Relaxed structures: I41/a CaZnF4(001) on Pmc21 InGaN2(010) [wurtzite (10-10)]

2 cells of CaZnF4(001) on 3 of InGaN2(010), with [100] along [001]; the film is strained by +4.0% and −4.3% in the plane and +0.5% along its normal. The learned potential PET-MAD placed the film on the substrate, for up to three pairs of terminations. DFT then relaxed up to 6 Å on each side of the interface, with the rest of the substrate held and the rest of the film rigid, and the same atoms of each slab alone.

The interface (14 Ca, 56 F, 24 Ga, 24 In, 48 N and 14 Zn atoms), relaxed in r2SCAN+rVV10:
180
Lattice="0 5.4497 0 -10.0234 0 0 0 0 56" pbc="T T F"
N -10.022 3.218 7.215
N -6.681 3.218 7.215
N -3.34 3.218 7.215
In -6.683 5.247 7.441
In -3.342 5.247 7.441
In -0.001 5.247 7.441
Ga -8.351 2.714 8.053
Ga -5.01 2.714 8.053
Ga -1.669 2.714 8.053
N -8.354 0.776 8.255
N -5.013 0.776 8.255
N -1.672 0.776 8.255
N -8.353 3.503 9.906
N -5.012 3.503 9.906
N -1.671 3.503 9.906
Ga -8.353 5.433 10.078
Ga -5.011 5.433 10.078
Ga -1.67 5.433 10.078
N -6.682 0.567 10.931
N -3.341 0.567 10.931
N 0 0.567 10.931
In -6.682 2.741 10.976
In -3.341 2.741 10.976
In 0 2.741 10.976
In -6.682 5.449 13.012
In -3.341 5.449 13.012
In 0 5.449 13.012
N -6.682 3.278 13.078
N -3.341 3.278 13.078
N 0 3.278 13.078
Ga -8.353 2.717 13.987
Ga -5.012 2.717 13.987
Ga -1.671 2.717 13.987
N -8.353 0.774 14.086
N -5.012 0.774 14.086
N -1.671 0.774 14.086
N -8.353 3.499 15.764
N -5.012 3.499 15.764
N -1.671 3.499 15.764
Ga -8.353 5.442 15.862
Ga -5.012 5.442 15.862
Ga -1.671 5.442 15.862
N -6.682 0.553 16.771
N -3.341 0.553 16.771
N 0 0.553 16.771
In -6.682 2.724 16.837
In -3.341 2.724 16.837
In 0 2.724 16.837
N -6.682 3.278 18.927
N -3.341 3.278 18.927
N 0 3.278 18.927
In -6.682 5.449 18.861
In -3.341 5.449 18.861
In 0 5.449 18.861
Ga -8.353 2.717 19.835
Ga -5.012 2.717 19.835
Ga -1.671 2.717 19.835
N -8.353 0.774 19.934
N -5.012 0.774 19.934
N -1.671 0.774 19.934
N -8.353 3.499 21.612
N -5.012 3.499 21.612
N -1.671 3.499 21.612
Ga -8.353 5.442 21.711
Ga -5.012 5.442 21.711
Ga -1.671 5.442 21.711
N -6.682 0.553 22.62
N -3.341 0.553 22.62
N 0 0.553 22.62
In -6.682 2.724 22.686
In -3.341 2.724 22.686
In 0 2.724 22.686
In -9.995 0.023 24.742
In -6.718 0 24.725
In -3.33 0.021 24.716
N -3.333 3.299 24.746
N -10.006 3.296 24.775
N -6.727 3.278 24.757
Ga -5.024 2.711 25.576
Ga -1.664 2.748 25.644
N -5.036 0.779 25.738
Ga -8.368 2.717 25.7
N -1.649 0.811 25.776
N -8.342 0.771 25.916
N -5.039 3.508 27.31
N -1.682 3.574 27.413
N -8.364 3.489 27.515
Ga -4.959 5.425 27.541
Ga -1.72 0.06 27.598
Ga -8.351 5.425 27.744
In -6.628 2.594 28.309
In -3.372 2.667 28.309
N -3.374 0.594 28.411
In -0.085 2.704 28.454
N -6.579 0.457 28.597
N -0.032 0.584 28.591
F -4.327 3.785 29.971
F -1.667 2.201 30.208
F -9.691 3.848 30.265
Zn -0.585 0.337 30.49
Zn -5.832 0.395 30.451
F -6.546 2.507 30.454
Ca -3.143 3.04 31.562
Ca -8.217 3.119 31.65
F -4.454 1.066 31.791
F -1.889 5.004 31.832
F -9.374 1.162 31.931
F -6.981 5.038 31.939
F -1.976 2.146 33.221
F -4.349 3.934 33.199
F -7.014 2.205 33.261
F -9.427 4.013 33.251
Ca -3.192 0.332 33.795
Ca -8.191 0.37 33.871
Zn -5.673 3.087 34.311
Zn -0.699 3.072 34.322
F -9.738 1.61 35.033
F -4.723 1.579 34.987
F -6.63 4.574 35.017
F -1.643 4.578 35.003
F -7.267 1.689 35.785
F -2.255 1.689 35.785
F -9.109 4.487 35.787
F -4.097 4.487 35.787
Zn -8.193 3.084 36.741
Zn -3.181 3.084 36.741
Ca -5.686 0.36 36.817
Ca -0.674 0.36 36.817
F -9.49 2.113 37.781
F -4.478 2.113 37.781
F -6.898 4.059 37.781
F -1.886 4.059 37.781
F -6.899 1.333 38.551
F -1.888 1.333 38.551
F -9.488 4.838 38.552
F -4.476 4.838 38.552
Ca -5.687 3.085 39.516
Ca -0.675 3.085 39.516
Zn -8.193 0.359 39.595
Zn -3.181 0.359 39.595
F -9.109 1.766 40.544
F -4.097 1.766 40.544
F -7.269 4.411 40.547
F -2.257 4.411 40.547
F -6.603 1.763 41.277
F -1.591 1.763 41.277
F -9.773 4.414 41.275
F -4.761 4.414 41.275
Zn -5.687 0.359 42.231
Zn -0.675 0.359 42.231
Ca -8.192 3.085 42.307
Ca -3.18 3.085 42.307
F -9.404 1.335 43.272
F -4.392 1.335 43.272
F -6.984 4.838 43.271
F -1.972 4.838 43.271
F -7.003 2.128 44.081
F -1.992 2.128 44.081
F -9.38 4.045 44.082
F -4.368 4.045 44.082
Ca -8.194 0.364 45.024
Ca -3.183 0.364 45.024
Zn -5.69 3.09 45.109
Zn -0.678 3.09 45.109
F -9.812 1.633 45.984
F -4.801 1.633 45.984
F -6.565 4.555 45.983
F -1.554 4.555 45.983
F -7.277 1.709 46.886
F -2.265 1.709 46.886
F -9.101 4.479 46.886
F -4.09 4.479 46.886
Ca -5.685 0.368 47.749
Ca -0.674 0.368 47.749
Zn -8.192 3.092 47.915
Zn -3.181 3.092 47.915
F -9.443 1.935 48.743
F -4.432 1.935 48.743
F -6.938 4.247 48.739
F -1.926 4.247 48.739

The strained slab of I41/a CaZnF4(001) alone (14 Ca, 56 F and 14 Zn atoms), relaxed in r2SCAN+rVV10:
84
Lattice="0 5.4497 0 -10.0234 0 0 0 0 32" pbc="T T F"
F -6.738 1.738 6.819
F -1.727 1.738 6.819
F -9.639 4.469 6.82
F -4.627 4.47 6.82
Zn -5.684 0.378 7.587
Zn -0.673 0.378 7.587
Ca -8.19 3.103 7.845
Ca -3.178 3.103 7.845
F -9.384 1.345 8.642
F -4.372 1.345 8.643
F -6.994 4.859 8.643
F -1.982 4.858 8.643
F -7.001 2.169 9.593
F -1.99 2.169 9.594
F -9.374 4.034 9.597
F -4.363 4.034 9.597
Ca -8.19 0.378 10.441
Ca -3.178 0.378 10.44
Zn -5.685 3.103 10.633
Zn -0.673 3.103 10.633
F -9.763 1.667 11.502
F -4.752 1.667 11.502
F -6.609 4.546 11.5
F -1.598 4.546 11.5
F -7.265 1.708 12.25
F -2.254 1.708 12.25
F -9.107 4.507 12.252
F -4.095 4.507 12.252
Zn -8.191 3.103 13.206
Zn -3.179 3.103 13.206
Ca -5.684 0.38 13.282
Ca -0.672 0.38 13.282
F -9.488 2.133 14.246
F -4.477 2.133 14.246
F -6.896 4.079 14.247
F -1.885 4.079 14.247
F -6.898 1.353 15.016
F -1.886 1.353 15.016
F -9.486 4.857 15.017
F -4.474 4.857 15.017
Ca -5.685 3.104 15.981
Ca -0.674 3.104 15.981
Zn -8.191 0.378 16.061
Zn -3.18 0.378 16.061
F -9.107 1.785 17.01
F -4.095 1.785 17.01
F -7.267 4.43 17.012
F -2.255 4.43 17.012
F -6.601 1.782 17.743
F -1.589 1.782 17.743
F -9.771 4.433 17.74
F -4.76 4.433 17.74
Zn -5.685 0.378 18.696
Zn -0.673 0.378 18.696
Ca -8.19 3.104 18.773
Ca -3.178 3.104 18.773
F -9.402 1.354 19.737
F -4.39 1.354 19.737
F -6.982 4.858 19.737
F -1.971 4.858 19.737
F -7.002 2.147 20.547
F -1.99 2.147 20.547
F -9.378 4.065 20.547
F -4.367 4.065 20.547
Ca -8.193 0.383 21.49
Ca -3.181 0.383 21.49
Zn -5.688 3.109 21.574
Zn -0.676 3.109 21.574
F -9.811 1.653 22.45
F -4.799 1.653 22.45
F -6.564 4.575 22.448
F -1.552 4.575 22.448
F -7.275 1.729 23.352
F -2.263 1.729 23.352
F -9.1 4.499 23.352
F -4.088 4.499 23.352
Ca -5.684 0.387 24.214
Ca -0.672 0.387 24.214
Zn -8.191 3.111 24.381
Zn -3.179 3.111 24.381
F -9.442 1.955 25.209
F -4.43 1.955 25.209
F -6.936 4.266 25.204
F -1.924 4.266 25.204

The interface (14 Ca, 56 F, 24 Ga, 24 In, 48 N and 14 Zn atoms), relaxed in r2SCAN+rVV10:
180
Lattice="0 5.4497 0 -10.0234 0 0 0 0 56" pbc="T T F"
N -8.353 3.511 7.131
N -5.012 3.511 7.131
N -1.671 3.511 7.131
Ga -8.356 5.277 7.497
Ga -5.015 5.277 7.497
Ga -1.673 5.277 7.497
N -6.685 0.595 8.08
N -3.344 0.595 8.08
N -0.003 0.595 8.08
In -6.681 2.744 8.079
In -3.34 2.744 8.079
In 0.001 2.744 8.079
N -6.684 3.261 10.242
N -3.343 3.261 10.242
N -0.002 3.261 10.242
In -6.685 5.421 10.232
In -3.344 5.421 10.232
In -0.003 5.421 10.232
Ga -8.354 2.728 11.144
Ga -5.013 2.728 11.144
Ga -1.671 2.728 11.144
N -8.355 0.78 11.255
N -5.014 0.78 11.255
N -1.673 0.78 11.255
N -8.353 3.499 12.933
N -5.012 3.499 12.933
N -1.671 3.499 12.933
Ga -8.353 5.442 13.032
Ga -5.012 5.442 13.032
Ga -1.671 5.442 13.032
N -6.682 0.553 13.941
N -3.341 0.553 13.941
N 0 0.553 13.941
In -6.682 2.724 14.007
In -3.341 2.724 14.007
In 0 2.724 14.007
In -6.682 5.449 16.031
In -3.341 5.449 16.031
In 0 5.449 16.031
N -6.682 3.278 16.096
N -3.341 3.278 16.096
N 0 3.278 16.096
Ga -8.353 2.717 17.005
Ga -5.012 2.717 17.005
Ga -1.671 2.717 17.005
N -8.353 0.774 17.104
N -5.012 0.774 17.104
N -1.671 0.774 17.104
N -8.353 3.499 18.782
N -5.012 3.499 18.782
N -1.671 3.499 18.782
Ga -8.353 5.442 18.881
Ga -5.012 5.442 18.881
Ga -1.671 5.442 18.881
N -6.682 0.553 19.79
N -3.341 0.553 19.79
N 0 0.553 19.79
In -6.682 2.724 19.855
In -3.341 2.724 19.855
In 0 2.724 19.855
N -6.682 3.278 21.945
N -3.341 3.278 21.945
N 0 3.278 21.945
In -6.682 5.449 21.879
In -3.341 5.449 21.879
In 0 5.449 21.879
Ga -8.353 2.717 22.854
Ga -5.012 2.717 22.854
Ga -1.671 2.717 22.854
N -8.353 0.774 22.953
N -5.012 0.774 22.953
N -1.671 0.774 22.953
N -8.34 3.503 24.631
N -5.037 3.502 24.616
N -1.642 3.514 24.605
Ga -1.646 0.002 24.73
Ga -5.035 5.444 24.736
Ga -8.354 0.002 24.765
N -3.327 0.552 25.572
In -3.334 2.704 25.581
N -6.692 0.527 25.681
N -0.013 0.551 25.724
In -10.012 2.722 25.67
In -6.68 2.691 25.699
N -3.323 3.31 27.637
In -3.318 5.446 27.659
N -6.645 3.246 27.829
N -10.008 3.329 27.759
In -0.058 0.041 27.906
In -6.66 5.398 27.858
Ga -4.911 2.53 28.442
Ga -8.354 2.649 28.53
Ga -1.692 2.723 28.471
N -4.94 0.711 28.71
N -8.351 0.792 28.834
N -1.78 0.893 28.913
F -1.699 3.783 30.035
F -4.043 2.69 30.274
F -8.654 2.973 30.395
F -6.738 4.679 30.439
Zn -2.827 0.926 30.599
Zn -7.87 0.774 30.766
Ca -0.3 3.602 31.66
Ca -5.349 3.694 31.658
F -3.989 0.105 31.956
F -6.577 1.724 32.035
F -9.167 0.074 32.119
F -1.543 1.703 32.062
F -9.143 2.702 33.299
F -4.14 2.747 33.279
F -1.52 4.519 33.268
F -6.516 4.558 33.331
Ca -5.343 0.948 33.943
Ca -0.358 0.908 33.972
Zn -7.856 3.646 34.369
Zn -2.839 3.649 34.365
F -6.891 2.174 35.108
F -1.886 2.184 35.123
F -8.806 5.119 35.114
F -3.779 5.148 35.077
F -9.43 2.256 35.869
F -4.418 2.256 35.869
F -6.26 5.055 35.871
F -1.248 5.055 35.871
Zn -5.344 3.651 36.825
Zn -0.332 3.651 36.825
Ca -7.848 0.927 36.901
Ca -2.837 0.927 36.901
F -6.641 2.68 37.865
F -1.629 2.68 37.865
F -9.06 4.627 37.865
F -4.049 4.627 37.865
F -9.062 1.901 38.635
F -4.05 1.901 38.635
F -6.639 5.405 38.636
F -1.627 5.405 38.636
Ca -7.85 3.652 39.6
Ca -2.838 3.652 39.6
Zn -5.344 0.926 39.679
Zn -0.332 0.926 39.679
F -6.26 2.333 40.628
F -1.248 2.333 40.628
F -9.431 4.978 40.631
F -4.42 4.978 40.631
F -8.765 2.33 41.361
F -3.754 2.33 41.361
F -6.924 4.981 41.359
F -1.912 4.981 41.359
Zn -7.849 0.926 42.315
Zn -2.838 0.926 42.315
Ca -5.343 3.652 42.391
Ca -0.331 3.652 42.391
F -6.555 1.902 43.356
F -1.543 1.902 43.356
F -9.147 5.405 43.355
F -4.135 5.405 43.355
F -9.166 2.695 44.165
F -4.154 2.695 44.165
F -6.531 4.612 44.166
F -1.519 4.612 44.166
Ca -5.345 0.931 45.108
Ca -0.334 0.931 45.108
Zn -7.852 3.657 45.193
Zn -2.841 3.657 45.193
F -6.963 2.2 46.069
F -1.952 2.2 46.069
F -8.728 5.122 46.067
F -3.716 5.122 46.067
F -9.439 2.276 46.97
F -4.428 2.276 46.97
F -6.252 5.046 46.971
F -1.241 5.046 46.971
Ca -7.848 0.935 47.833
Ca -2.836 0.935 47.833
Zn -5.343 3.659 48
Zn -0.332 3.659 48
F -6.594 2.502 48.827
F -1.583 2.502 48.827
F -9.1 4.814 48.823
F -4.089 4.814 48.823
